Relaxed surfaces of Sc4NiTe (Pnma)

Miller indices refer to the conventional cell with roughly a = 7.7 Å, b = 3.7 Å, c = 18.0 Å. A slab's termination, or an adsorbate's site, needn't be the most stable one. Unless it was free, the lattice is the bulk crystal's, which may come from another functional.

A (102) slab with Sc2Te2 beyond the crystal's formula (Ni8Sc34Te10), relaxed in r2SCAN+rVV10:
52
Lattice="3.697 0 0 0 23.4059 0 0 0 28.0546" pbc="T T F"
Te 0.924 5.473 7.567
Sc 0.924 0.455 8.469
Sc 2.773 3.412 8.662
Sc 2.773 7.344 8.936
Te 0.924 9.716 8.899
Sc 0.924 12.729 8.954
Te 2.773 21.568 9.01
Sc 0.924 15.831 9.991
Sc 2.773 18.759 10.11
Ni 0.924 2.269 10.238
Ni 2.773 13.953 10.285
Sc 0.924 5.338 10.553
Sc 2.773 0.539 10.891
Sc 2.773 10.938 10.901
Sc 0.924 21.159 11.335
Sc 0.924 8.139 11.465
Ni 0.924 17.895 11.644
Sc 2.773 3.363 11.894
Sc 0.924 13.327 11.952
Ni 2.773 6.392 12.093
Sc 2.773 16.07 12.616
Sc 2.773 19.242 13.058
Te 0.924 10.53 13.201
Sc 0.924 1.203 13.387
Te 2.773 22.263 13.405
Sc 0.924 5.397 13.843
Sc 2.773 8.15 14.211
Te 0.924 14.69 14.649
Sc 2.773 12.344 14.667
Te 2.773 3.017 14.854
Sc 0.924 17.711 14.997
Sc 0.924 20.883 15.439
Ni 0.924 7.156 15.961
Sc 2.773 0.221 16.103
Sc 0.924 10.184 16.161
Ni 2.773 19.058 16.411
Sc 2.773 5.408 16.59
Sc 2.773 15.794 16.719
Sc 0.924 2.609 17.154
Sc 0.924 13.008 17.164
Sc 2.773 8.209 17.501
Ni 2.773 11.278 17.817
Ni 0.924 23 17.77
Sc 0.924 18.194 17.945
Sc 2.773 21.123 18.064
Te 0.924 15.385 19.044
Sc 2.773 0.818 19.1
Sc 0.924 6.203 19.119
Te 2.773 3.831 19.156
Sc 0.924 10.135 19.393
Sc 2.773 13.092 19.586
Te 2.773 8.074 20.487

A (102) slab with Sc4Te8 beyond the crystal's formula (Ni16Sc68Te24), relaxed in r2SCAN+rVV10:
108
Lattice="7.3939 0 0 0 23.4059 0 0 0 28.0546" pbc="T T F"
Te 0.924 5.47 7.564
Te 4.622 5.472 7.561
Te 6.472 14.688 7.737
Te 2.772 17.103 7.746
Sc 4.624 0.448 8.465
Sc 0.923 0.457 8.479
Sc 2.773 3.415 8.663
Sc 6.47 3.414 8.663
Sc 2.772 7.348 8.929
Sc 6.471 7.352 8.931
Te 0.924 9.717 8.91
Te 4.623 9.719 8.909
Sc 0.933 12.715 8.94
Sc 4.615 12.717 8.939
Te 2.773 21.603 9.041
Te 6.471 21.563 9.009
Sc 1.053 15.859 9.768
Sc 4.496 15.859 9.766
Sc 2.775 18.752 9.997
Ni 0.927 2.27 10.246
Ni 4.619 2.271 10.229
Sc 6.471 18.719 10.161
Ni 2.775 13.844 10.395
Ni 6.47 14.02 10.353
Sc 0.923 5.335 10.545
Sc 4.623 5.345 10.541
Sc 6.46 0.547 10.899
Sc 2.784 0.553 10.905
Sc 2.772 10.948 10.915
Sc 6.471 10.913 10.916
Sc 0.894 21.168 11.341
Sc 4.652 21.177 11.349
Sc 0.922 8.127 11.467
Sc 4.624 8.131 11.468
Ni 0.968 17.897 11.685
Ni 4.578 17.881 11.677
Sc 2.783 3.377 11.898
Sc 6.46 3.372 11.893
Sc 0.859 13.3 11.969
Sc 4.688 13.305 11.972
Ni 2.775 6.38 12.09
Ni 6.468 6.387 12.092
Sc 6.47 16.122 12.477
Sc 2.774 16.072 12.576
Sc 2.783 19.245 13.068
Sc 6.46 19.246 13.084
Te 0.927 10.513 13.208
Te 4.619 10.515 13.206
Sc 0.925 1.22 13.373
Sc 4.621 1.193 13.408
Te 2.76 22.252 13.408
Te 6.484 22.263 13.431
Sc 0.922 5.391 13.843
Sc 4.623 5.406 13.845
Sc 2.77 8.142 14.209
Sc 6.472 8.156 14.212
Sc 2.773 12.354 14.646
Te 0.91 14.691 14.623
Te 4.634 14.701 14.646
Sc 6.469 12.327 14.681
Te 2.775 3.032 14.849
Te 6.467 3.034 14.847
Sc 0.934 17.707 14.97
Sc 4.611 17.708 14.987
Sc 4.62 20.881 15.479
Sc 0.924 20.831 15.577
Ni 0.926 7.16 15.963
Ni 4.619 7.168 15.964
Sc 2.706 0.242 16.083
Sc 6.535 0.247 16.086
Sc 0.934 10.175 16.162
Sc 4.611 10.17 16.157
Ni 2.816 19.072 16.378
Ni 6.426 19.056 16.37
Sc 2.77 5.416 16.587
Sc 6.472 5.421 16.587
Sc 2.742 15.776 16.706
Sc 6.499 15.786 16.714
Sc 0.923 2.634 17.139
Sc 4.622 2.599 17.139
Sc 4.61 12.994 17.149
Sc 0.934 13 17.156
Sc 2.771 8.202 17.513
Sc 6.471 8.212 17.509
Ni 0.924 22.933 17.702
Ni 4.619 23.109 17.66
Ni 2.775 11.276 17.826
Ni 6.467 11.278 17.808
Sc 0.923 18.234 17.894
Sc 4.619 18.201 18.058
Sc 2.898 21.094 18.289
Sc 6.341 21.095 18.287
Te 4.621 15.35 19.013
Te 0.923 15.39 19.045
Sc 2.779 0.831 19.115
Sc 6.461 0.832 19.115
Te 2.771 3.828 19.146
Te 6.47 3.83 19.145
Sc 0.923 6.195 19.124
Sc 4.622 6.2 19.126
Sc 0.924 10.133 19.391
Sc 4.621 10.132 19.391
Sc 2.77 13.099 19.59
Sc 6.471 13.091 19.575
Te 4.622 19.85 20.309
Te 0.922 22.265 20.318
Te 2.772 8.075 20.493
Te 6.47 8.077 20.491

A (102) slab with Sc4Te6 beyond the crystal's formula (Ni16Sc68Te22), relaxed in r2SCAN+rVV10:
106
Lattice="7.3939 0 0 0 23.4059 0 0 0 28.0546" pbc="T T F"
Te 0.924 5.455 7.57
Te 4.621 5.456 7.569
Te 6.473 16.945 7.764
Sc 0.93 0.446 8.485
Sc 4.615 0.44 8.477
Sc 2.773 3.401 8.672
Sc 6.469 3.4 8.675
Sc 2.772 7.334 8.933
Sc 6.47 7.333 8.934
Te 0.923 9.701 8.9
Te 4.621 9.7 8.899
Sc 0.933 12.715 8.968
Sc 4.61 12.713 8.969
Te 2.772 21.55 9.015
Te 6.469 21.593 9.032
Sc 4.721 15.869 9.849
Sc 0.822 15.871 9.856
Sc 6.468 18.744 9.962
Ni 4.62 2.259 10.245
Ni 2.772 14.007 10.245
Sc 2.771 18.713 10.168
Ni 0.925 2.26 10.254
Ni 6.468 13.82 10.383
Sc 0.924 5.326 10.555
Sc 4.621 5.331 10.553
Sc 2.778 0.533 10.908
Sc 6.464 0.542 10.909
Sc 2.772 10.917 10.899
Sc 6.469 10.957 10.898
Sc 0.948 21.149 11.341
Sc 4.596 21.162 11.346
Sc 0.928 8.126 11.466
Sc 4.618 8.127 11.466
Ni 0.864 17.884 11.673
Ni 4.681 17.871 11.664
Sc 2.779 3.36 11.904
Sc 6.463 3.364 11.907
Sc 0.984 13.319 11.941
Sc 4.56 13.321 11.942
Ni 2.773 6.383 12.093
Ni 6.469 6.381 12.093
Sc 2.774 16.123 12.529
Sc 6.467 16.067 12.619
Sc 2.787 19.232 13.083
Sc 6.456 19.24 13.052
Te 0.923 10.52 13.195
Te 4.622 10.521 13.193
Sc 0.923 1.204 13.399
Sc 4.622 1.187 13.42
Te 6.479 22.248 13.407
Te 2.763 22.255 13.426
Sc 0.925 5.393 13.846
Sc 4.621 5.399 13.849
Sc 6.47 8.148 14.206
Sc 2.772 8.154 14.209
Sc 6.469 12.36 14.634
Te 0.934 14.698 14.628
Te 4.612 14.705 14.648
Sc 2.774 12.343 14.656
Te 2.774 3.027 14.86
Te 6.469 3.026 14.861
Sc 0.91 17.722 14.971
Sc 4.635 17.713 15.003
Sc 4.624 20.886 15.435
Sc 0.923 20.831 15.525
Ni 0.924 7.164 15.962
Ni 4.622 7.167 15.962
Sc 2.713 0.228 16.113
Sc 6.531 0.226 16.112
Sc 4.628 10.183 16.148
Sc 0.918 10.187 16.151
Ni 2.833 19.069 16.382
Ni 6.41 19.082 16.391
Sc 2.769 5.422 16.589
Sc 6.473 5.42 16.589
Sc 2.749 15.804 16.713
Sc 6.495 15.791 16.708
Sc 0.919 13.014 17.147
Sc 4.627 13.006 17.146
Sc 0.925 2.63 17.156
Sc 4.622 2.591 17.157
Sc 2.773 8.221 17.499
Sc 6.47 8.216 17.501
Ni 4.623 23.133 17.672
Ni 2.772 11.287 17.801
Ni 6.471 11.288 17.81
Ni 0.925 22.946 17.81
Sc 0.926 18.241 17.887
Sc 4.623 18.209 18.092
Sc 2.875 21.082 18.199
Sc 6.37 21.084 18.206
Te 0.925 15.403 19.04
Te 4.621 15.36 19.023
Sc 2.764 0.832 19.086
Sc 6.481 0.834 19.085
Sc 0.925 6.214 19.122
Sc 4.621 6.214 19.12
Te 2.774 3.847 19.155
Te 6.469 3.847 19.155
Sc 0.924 10.147 19.382
Sc 4.622 10.147 19.379
Sc 2.767 13.101 19.57
Sc 6.476 13.107 19.578
Te 4.618 20.008 20.291
Te 2.773 8.092 20.484
Te 6.47 8.091 20.486

A (102) slab with Sc6Te6 beyond the crystal's formula (Ni16Sc70Te22), relaxed in r2SCAN+rVV10:
108
Lattice="3.697 0 0 0 46.8118 0 0 0 28.0546" pbc="T T F"
Te 0.924 5.421 7.58
Te 0.924 28.94 7.556
Te 2.773 40.702 7.744
Sc 0.924 42.877 7.966
Sc 0.924 23.914 8.404
Sc 0.924 0.416 8.516
Sc 2.773 26.869 8.632
Sc 2.773 3.353 8.679
Sc 2.773 7.3 8.931
Te 0.924 9.668 8.876
Sc 0.924 12.686 8.901
Te 2.773 21.614 8.914
Sc 2.773 30.801 8.942
Te 0.924 33.17 8.936
Te 2.773 44.864 9.042
Sc 0.924 36.187 9.052
Sc 0.924 39.37 9.82
Sc 0.924 15.815 9.855
Sc 2.773 18.774 9.994
Ni 2.773 13.947 10.217
Ni 0.924 25.711 10.196
Ni 0.924 2.241 10.273
Ni 2.773 37.44 10.375
Sc 2.773 42.08 10.429
Sc 0.924 28.778 10.539
Sc 0.924 5.301 10.564
Sc 2.773 23.979 10.828
Sc 2.773 0.469 10.927
Sc 2.773 10.905 10.863
Sc 2.773 34.386 10.945
Sc 0.924 21.188 11.228
Sc 0.924 44.493 11.416
Sc 0.924 8.109 11.458
Ni 0.924 17.902 11.528
Sc 0.924 31.568 11.482
Sc 2.773 3.316 11.907
Sc 0.924 13.296 11.876
Sc 2.773 26.793 11.864
Sc 0.924 36.752 12.001
Ni 0.924 41.225 12.022
Ni 2.773 6.37 12.094
Ni 2.773 29.813 12.088
Sc 2.773 16.038 12.448
Sc 2.773 39.473 12.669
Sc 2.773 19.277 12.932
Te 0.924 10.52 13.172
Te 0.924 33.943 13.235
Te 2.773 22.277 13.316
Sc 0.924 24.616 13.341
Sc 2.773 42.689 13.331
Sc 0.924 1.2 13.437
Te 2.773 45.677 13.498
Sc 0.924 5.394 13.848
Sc 0.924 28.806 13.831
Sc 2.773 8.154 14.207
Sc 2.773 31.554 14.224
Sc 2.773 12.347 14.618
Te 0.924 14.682 14.556
Sc 0.924 17.67 14.723
Sc 2.773 35.743 14.714
Te 0.924 38.082 14.739
Te 2.773 26.416 14.82
Te 2.773 3.027 14.883
Sc 0.924 41.082 15.122
Sc 0.924 20.886 15.385
Sc 0.924 44.321 15.606
Ni 0.924 7.178 15.961
Ni 2.773 19.134 16.033
Ni 0.924 30.546 15.966
Sc 0.924 10.232 16.148
Sc 2.773 23.608 16.053
Sc 2.773 0.252 16.179
Sc 0.924 33.566 16.191
Ni 2.773 42.457 16.526
Sc 2.773 5.438 16.596
Sc 2.773 15.866 16.639
Sc 2.773 28.791 16.573
Sc 2.773 39.172 16.827
Sc 0.924 13.078 17.128
Sc 0.924 25.973 17.11
Sc 0.924 2.642 17.192
Sc 0.924 36.38 17.227
Sc 2.773 8.246 17.491
Sc 2.773 31.581 17.515
Sc 0.924 18.279 17.625
Ni 0.924 22.919 17.679
Ni 2.773 11.306 17.782
Ni 0.924 46.412 17.837
Ni 2.773 34.648 17.858
Sc 0.924 41.585 18.061
Sc 2.773 20.989 18.235
Sc 2.773 44.544 18.2
Te 0.924 15.495 19.012
Sc 2.773 24.172 19.003
Sc 0.924 6.247 19.123
Te 2.773 27.189 19.119
Sc 0.924 29.558 19.112
Te 0.924 38.745 19.141
Sc 2.773 0.861 19.154
Te 2.773 3.88 19.178
Sc 0.924 10.194 19.376
Sc 0.924 33.49 19.423
Sc 2.773 13.131 19.539
Sc 2.773 36.445 19.651
Sc 2.773 17.482 20.089
Te 0.924 19.657 20.311
Te 2.773 8.127 20.475
Te 2.773 31.419 20.499

A (102) slab with Sc2Te4 beyond the crystal's formula (Ni16Sc66Te20), relaxed in r2SCAN+rVV10:
102
Lattice="3.697 0 0 0 46.8118 0 0 0 28.0546" pbc="T T F"
Te 0.924 5.604 7.544
Te 0.924 28.856 7.562
Sc 0.924 23.855 8.483
Sc 2.773 3.575 8.693
Sc 2.773 26.803 8.666
Sc 2.773 30.728 8.929
Te 0.924 33.094 8.882
Sc 0.924 36.102 8.92
Sc 2.773 7.443 8.966
Te 0.924 9.807 8.975
Te 2.773 21.567 9.035
Sc 0.924 12.794 9.068
Te 2.773 44.86 9.061
Sc 0.924 39.197 9.964
Sc 0.924 15.856 10.083
Sc 2.773 42.139 10.058
Sc 2.773 18.772 10.155
Ni 0.924 25.673 10.249
Ni 2.773 37.305 10.252
Ni 0.924 2.522 10.391
Ni 2.773 13.991 10.421
Sc 2.773 0.579 10.515
Sc 0.924 5.424 10.53
Sc 0.924 28.731 10.548
Sc 2.773 23.949 10.908
Sc 2.773 34.322 10.882
Sc 2.773 10.991 11.002
Sc 0.924 44.501 11.289
Sc 0.924 21.172 11.364
Sc 0.924 8.197 11.513
Sc 0.924 31.527 11.458
Ni 0.924 41.256 11.609
Ni 0.924 17.918 11.701
Sc 2.773 3.394 11.849
Sc 2.773 26.773 11.904
Sc 0.924 36.707 11.926
Ni 2.773 6.426 12.105
Sc 0.924 13.362 12.092
Ni 2.773 29.784 12.092
Sc 2.773 39.442 12.594
Sc 2.773 16.087 12.701
Sc 2.773 42.598 13.021
Sc 2.773 19.263 13.103
Sc 0.924 1.166 13.159
Te 0.924 33.922 13.187
Te 0.924 10.578 13.298
Te 2.773 45.664 13.276
Te 2.773 22.284 13.428
Sc 0.924 24.624 13.403
Sc 0.924 5.412 13.838
Sc 0.924 28.806 13.847
Sc 2.773 8.135 14.217
Sc 2.773 31.553 14.208
Te 0.924 38.075 14.626
Sc 2.773 35.735 14.651
Te 2.773 2.969 14.757
Te 0.924 14.695 14.779
Sc 2.773 12.381 14.895
Te 2.773 26.437 14.868
Sc 0.924 17.761 15.034
Sc 0.924 41.096 14.951
Sc 0.924 44.272 15.354
Sc 0.924 20.917 15.461
Ni 0.924 7.121 15.95
Sc 2.773 0.186 15.962
Ni 0.924 30.575 15.963
Sc 2.773 23.652 16.129
Sc 0.924 10.153 16.206
Sc 0.924 33.586 16.15
Ni 2.773 19.103 16.446
Ni 2.773 42.441 16.354
Sc 2.773 5.351 16.542
Sc 2.773 28.832 16.596
Sc 2.773 39.187 16.691
Sc 2.773 15.858 16.765
Sc 0.924 2.557 17.052
Sc 0.924 36.41 17.147
Sc 0.924 26.037 17.172
Sc 2.773 8.123 17.524
Sc 0.924 12.968 17.539
Sc 2.773 31.629 17.507
Ni 0.924 46.369 17.634
Ni 2.773 11.025 17.664
Ni 0.924 23.054 17.803
Ni 2.773 34.686 17.806
Sc 0.924 41.587 17.9
Sc 0.924 18.22 17.997
Sc 2.773 44.503 17.971
Sc 2.773 21.162 18.091
Sc 2.773 0.753 18.986
Te 0.924 15.5 18.993
Te 0.924 38.792 19.019
Te 2.773 3.74 19.08
Sc 0.924 6.104 19.089
Sc 2.773 24.257 19.134
Sc 0.924 29.631 19.126
Te 2.773 27.265 19.172
Sc 0.924 9.973 19.362
Sc 0.924 33.556 19.388
Sc 2.773 36.504 19.571
Te 2.773 7.943 20.51
Te 2.773 31.503 20.493

A (102) slab with Sc4Te2 beyond the crystal's formula (Ni16Sc68Te18), relaxed in r2SCAN+rVV10:
102
Lattice="7.3939 0 0 0 23.4059 0 0 0 28.0546" pbc="T T F"
Te 4.622 5.476 7.546
Sc 0.925 0.41 8.414
Sc 4.621 0.405 8.485
Sc 2.849 3.277 8.693
Sc 6.394 3.276 8.695
Te 0.925 9.723 8.858
Te 4.62 9.769 8.901
Sc 2.835 7.436 9.004
Sc 6.407 7.44 9
Sc 0.925 12.742 8.96
Sc 4.621 12.76 8.96
Te 2.771 21.539 9.006
Te 6.471 21.539 9.005
Sc 0.923 15.829 9.998
Sc 4.622 15.835 10.007
Ni 0.925 2.32 10.142
Sc 2.769 18.75 10.112
Sc 6.474 18.75 10.111
Ni 4.621 2.237 10.272
Ni 2.771 13.952 10.298
Ni 6.471 13.952 10.294
Sc 0.921 5.311 10.524
Sc 4.625 5.346 10.528
Sc 2.714 0.534 10.874
Sc 6.529 0.534 10.875
Sc 2.76 10.935 10.907
Sc 6.483 10.934 10.901
Sc 0.923 21.157 11.331
Sc 4.622 21.156 11.332
Sc 0.922 8.121 11.443
Sc 4.624 8.133 11.48
Ni 0.924 17.888 11.655
Ni 4.621 17.9 11.653
Sc 2.758 3.374 11.885
Sc 6.485 3.373 11.89
Sc 0.922 13.32 11.96
Sc 4.624 13.326 11.96
Ni 2.764 6.38 12.069
Ni 6.479 6.377 12.085
Sc 2.774 16.068 12.627
Sc 6.469 16.068 12.629
Sc 2.772 19.243 13.06
Sc 6.47 19.242 13.059
Te 0.921 10.514 13.207
Te 4.625 10.529 13.204
Sc 0.926 1.208 13.402
Sc 4.62 1.214 13.358
Te 2.773 22.267 13.397
Te 6.469 22.269 13.397
Sc 0.932 5.401 13.834
Sc 4.614 5.405 13.832
Sc 2.765 8.147 14.221
Sc 6.477 8.142 14.222
Sc 2.771 12.34 14.653
Sc 6.471 12.333 14.696
Te 0.924 14.686 14.658
Te 4.622 14.684 14.658
Te 2.776 3.033 14.848
Te 6.466 3.018 14.851
Sc 0.925 17.711 14.995
Sc 4.621 17.711 14.995
Sc 0.923 20.886 15.428
Sc 4.622 20.886 15.426
Ni 0.933 7.168 15.986
Ni 4.612 7.17 15.969
Sc 2.775 0.227 16.094
Sc 6.467 0.221 16.095
Sc 0.939 10.173 16.169
Sc 4.605 10.174 16.164
Ni 2.773 19.065 16.4
Ni 6.47 19.053 16.402
Sc 2.775 5.426 16.611
Sc 6.467 5.415 16.575
Sc 2.774 15.796 16.724
Sc 6.469 15.797 16.723
Sc 0.937 2.612 17.148
Sc 4.608 2.613 17.153
Sc 0.983 13.013 17.18
Sc 4.562 13.013 17.18
Sc 2.776 8.236 17.531
Sc 6.466 8.202 17.527
Ni 6.47 11.311 17.783
Ni 0.926 23.002 17.757
Ni 4.62 23.001 17.761
Ni 2.772 11.227 17.913
Sc 0.928 18.203 17.943
Sc 4.617 18.203 17.944
Sc 6.468 21.118 18.048
Sc 2.774 21.124 18.056
Te 0.925 15.414 19.048
Te 4.62 15.414 19.05
Sc 2.772 0.805 19.095
Sc 6.47 0.787 19.095
Sc 0.862 6.111 19.05
Sc 4.684 6.107 19.055
Te 2.772 3.825 19.197
Te 6.471 3.778 19.153
Sc 0.848 10.27 19.361
Sc 4.697 10.271 19.36
Sc 2.772 13.137 19.64
Sc 6.47 13.143 19.569
Te 6.469 8.071 20.508

A (102) slab with Sc4Te4 beyond the crystal's formula (Ni8Sc36Te12), relaxed in r2SCAN+rVV10:
56
Lattice="3.697 0 0 0 23.4059 0 0 0 28.0546" pbc="T T F"
Te 0.924 5.443 7.558
Te 2.773 17.344 7.671
Sc 0.924 19.488 7.97
Sc 0.924 0.431 8.496
Sc 2.773 3.369 8.654
Sc 2.773 7.321 8.914
Te 0.924 9.684 8.88
Sc 0.924 12.709 8.969
Te 2.773 21.472 9.026
Sc 0.924 15.91 9.612
Ni 0.924 2.272 10.248
Ni 2.773 14.038 10.267
Sc 2.773 18.622 10.446
Sc 0.924 5.314 10.539
Sc 2.773 0.502 10.898
Sc 2.773 10.903 10.874
Sc 0.924 21.11 11.378
Sc 0.924 8.108 11.453
Sc 2.773 3.348 11.889
Sc 0.924 13.263 11.887
Ni 2.773 6.376 12.082
Ni 0.924 17.91 12.063
Sc 2.773 15.966 12.413
Te 0.924 10.497 13.182
Sc 0.924 1.253 13.42
Sc 2.773 19.437 13.357
Te 2.773 22.348 13.465
Sc 0.924 5.401 13.841
Sc 2.773 8.146 14.213
Sc 2.773 12.294 14.635
Te 0.924 14.605 14.59
Sc 0.924 17.517 14.698
Te 2.773 3.05 14.873
Sc 0.924 20.987 15.642
Ni 0.924 7.171 15.973
Ni 2.773 19.044 15.992
Sc 2.773 0.284 16.167
Sc 0.924 10.199 16.165
Sc 2.773 5.439 16.601
Sc 2.773 15.843 16.677
Sc 0.924 2.644 17.18
Sc 0.924 13.046 17.157
Sc 2.773 8.233 17.516
Sc 0.924 18.332 17.609
Ni 2.773 11.275 17.806
Ni 0.924 22.915 17.788
Sc 2.773 21.043 18.443
Te 0.924 15.482 19.029
Sc 2.773 0.839 19.085
Sc 0.924 6.226 19.14
Te 2.773 3.863 19.175
Sc 0.924 10.178 19.401
Sc 2.773 13.116 19.558
Sc 2.773 17.465 20.084
Te 0.924 19.609 20.384
Te 2.773 8.104 20.497

A (102) slab with Te8 beyond the crystal's formula (Ni16Sc64Te24), relaxed in r2SCAN+rVV10:
104
Lattice="7.3939 0 0 3.697 23.4059 0 0 0 28.0546" pbc="T T F"
Te 6.467 17.818 7.53
Te 10.168 17.815 7.528
Te 8.321 6.402 7.774
Te 4.62 8.693 7.837
Sc 4.619 19.84 8.688
Sc 8.319 19.835 8.682
Sc 8.317 15.973 8.944
Sc 2.762 10.655 9.033
Sc 6.479 10.654 9.035
Te 2.774 13.621 8.97
Te 6.469 13.62 8.971
Sc 4.622 15.97 8.951
Te 0.922 1.863 9.142
Te 4.62 1.974 9.077
Sc 6.603 7.538 9.85
Sc 0.921 4.653 9.945
Sc 2.638 7.537 9.853
Sc 4.621 4.694 10.144
Ni 6.475 20.861 10.409
Ni 10.16 20.86 10.396
Ni 4.622 9.385 10.46
Ni 8.318 9.555 10.511
Sc 6.471 17.996 10.512
Sc 10.165 17.989 10.509
Sc 8.32 22.808 10.523
Sc 4.616 22.792 10.569
Sc 8.318 12.425 11.002
Sc 4.622 12.46 11
Sc 2.816 2.271 11.317
Sc 6.425 2.257 11.322
Sc 2.773 15.231 11.507
Sc 6.469 15.234 11.506
Ni 2.714 5.506 11.689
Ni 6.528 5.532 11.68
Sc 4.614 19.987 11.863
Sc 8.325 19.994 11.861
Sc 2.836 10.091 12.087
Sc 6.408 10.085 12.092
Ni 4.62 16.991 12.095
Ni 8.319 16.997 12.099
Sc 4.622 7.292 12.529
Sc 8.318 7.349 12.633
Sc 0.917 4.197 13.076
Sc 4.627 4.192 13.082
Sc 6.469 22.201 13.169
Sc 10.166 22.225 13.196
Te 0.934 1.131 13.3
Te 4.608 1.124 13.33
Te 2.771 12.858 13.29
Te 6.472 12.857 13.29
Sc 6.468 17.998 13.84
Sc 10.168 17.985 13.84
Sc 4.622 15.267 14.214
Sc 8.317 15.28 14.215
Te 2.786 8.734 14.725
Te 6.46 8.728 14.755
Te 4.619 20.407 14.765
Te 8.32 20.407 14.765
Sc 8.319 11.04 14.859
Sc 4.622 11.063 14.885
Sc 2.767 5.667 14.972
Sc 6.477 5.662 14.978
Sc 6.47 2.51 15.422
Sc 2.772 2.567 15.526
Ni 2.772 16.267 15.955
Ni 6.471 16.274 15.959
Sc 4.683 23.18 15.963
Sc 8.255 23.174 15.968
Sc 2.766 13.271 16.193
Sc 6.477 13.277 16.192
Ni 0.866 4.327 16.374
Ni 4.68 4.352 16.366
Sc 4.622 18.031 16.548
Sc 8.318 18.033 16.548
Sc 4.578 7.588 16.738
Sc 8.363 7.602 16.733
Sc 6.469 20.805 17.055
Sc 10.167 20.839 17.053
Ni 6.47 0.304 17.543
Sc 2.771 10.456 17.531
Sc 6.475 10.473 17.486
Sc 4.62 15.269 17.543
Sc 8.32 15.276 17.546
Ni 2.772 0.474 17.595
Ni 4.616 12.404 17.646
Ni 8.325 12.404 17.659
Sc 2.773 5.165 17.91
Sc 6.473 5.206 18.11
Sc 0.791 2.321 18.205
Sc 4.756 2.322 18.202
Te 6.472 7.996 18.913
Te 2.774 7.885 18.977
Sc 4.612 22.61 19.019
Sc 8.329 22.609 19.022
Sc 2.774 17.291 19.111
Sc 6.469 17.294 19.103
Te 4.622 19.645 19.084
Te 8.317 19.644 19.084
Sc 2.771 13.43 19.373
Sc 6.472 13.425 19.367
Te 2.774 1.166 20.218
Te 6.467 3.457 20.28
Te 4.624 15.447 20.524
Te 8.316 15.45 20.526

A (102) slab with Sc2Te2 beyond the crystal's formula (Ni16Sc66Te18), relaxed in r2SCAN+rVV10:
100
Lattice="3.697 0 0 0 46.8118 0 0 0 28.0546" pbc="T T F"
Te 0.924 5.466 7.565
Te 0.924 28.895 7.566
Sc 0.924 23.871 8.451
Sc 2.773 3.465 8.742
Sc 2.773 26.828 8.653
Te 0.924 9.709 8.913
Sc 2.773 30.764 8.94
Te 0.924 33.138 8.91
Sc 2.773 7.338 8.956
Sc 0.924 12.718 8.953
Te 2.773 21.574 8.989
Sc 0.924 36.153 8.972
Sc 0.924 15.82 9.973
Sc 0.924 39.256 10.016
Sc 2.773 18.757 10.081
Ni 0.924 25.68 10.224
Sc 2.773 42.181 10.174
Ni 2.773 13.944 10.285
Ni 2.773 37.382 10.305
Ni 0.924 2.402 10.461
Sc 2.773 0.497 10.629
Sc 0.924 5.346 10.558
Sc 0.924 28.752 10.551
Sc 2.773 10.931 10.913
Sc 2.773 23.949 10.873
Sc 2.773 34.358 10.911
Sc 0.924 21.16 11.312
Sc 0.924 8.143 11.482
Sc 0.924 31.552 11.471
Sc 0.924 44.553 11.481
Ni 0.924 17.897 11.616
Ni 0.924 41.325 11.675
Sc 2.773 3.34 11.9
Sc 2.773 26.769 11.884
Sc 0.924 13.32 11.951
Sc 0.924 36.743 11.965
Ni 2.773 6.388 12.114
Ni 2.773 29.802 12.093
Sc 2.773 16.069 12.594
Sc 2.773 39.478 12.645
Sc 2.773 19.242 13.03
Sc 2.773 42.659 13.103
Te 0.924 10.56 13.224
Te 0.924 33.942 13.211
Sc 0.924 1.17 13.267
Te 2.773 22.261 13.382
Sc 0.924 24.604 13.374
Te 2.773 45.707 13.448
Sc 0.924 28.801 13.837
Sc 0.924 5.403 13.861
Sc 2.773 8.144 14.194
Sc 2.773 31.559 14.217
Te 0.924 14.652 14.606
Sc 2.773 35.755 14.681
Te 0.924 38.098 14.672
Te 2.773 2.988 14.83
Sc 2.773 12.377 14.788
Te 2.773 26.417 14.844
Sc 0.924 17.7 14.951
Sc 0.924 41.117 15.025
Sc 0.924 20.881 15.409
Sc 0.924 44.29 15.461
Ni 0.924 7.16 15.941
Ni 0.924 30.557 15.961
Sc 2.773 0.227 16.104
Sc 2.773 23.616 16.09
Sc 0.924 10.208 16.155
Sc 0.924 33.59 16.171
Ni 2.773 19.034 16.38
Ni 2.773 42.462 16.439
Sc 2.773 5.404 16.573
Sc 2.773 15.806 16.573
Sc 2.773 28.807 16.584
Sc 2.773 39.199 16.743
Sc 0.924 2.616 17.141
Sc 0.924 26.001 17.143
Sc 0.924 36.41 17.182
Sc 0.924 13.05 17.426
Sc 2.773 8.201 17.496
Sc 2.773 31.607 17.504
Ni 2.773 11.145 17.594
Ni 0.924 22.977 17.75
Ni 2.773 34.679 17.83
Ni 0.924 46.415 17.77
Sc 0.924 18.178 17.881
Sc 2.773 21.103 18.039
Sc 0.924 41.602 17.974
Sc 2.773 44.539 18.082
Sc 2.773 0.829 19.102
Te 2.773 3.838 19.142
Sc 0.924 6.21 19.099
Sc 2.773 24.206 19.083
Te 2.773 27.221 19.145
Sc 0.924 29.595 19.114
Te 0.924 38.785 19.066
Sc 0.924 10.082 19.313
Sc 0.924 33.531 19.401
Sc 2.773 36.489 19.604
Te 2.773 8.082 20.489
Te 2.773 31.464 20.488
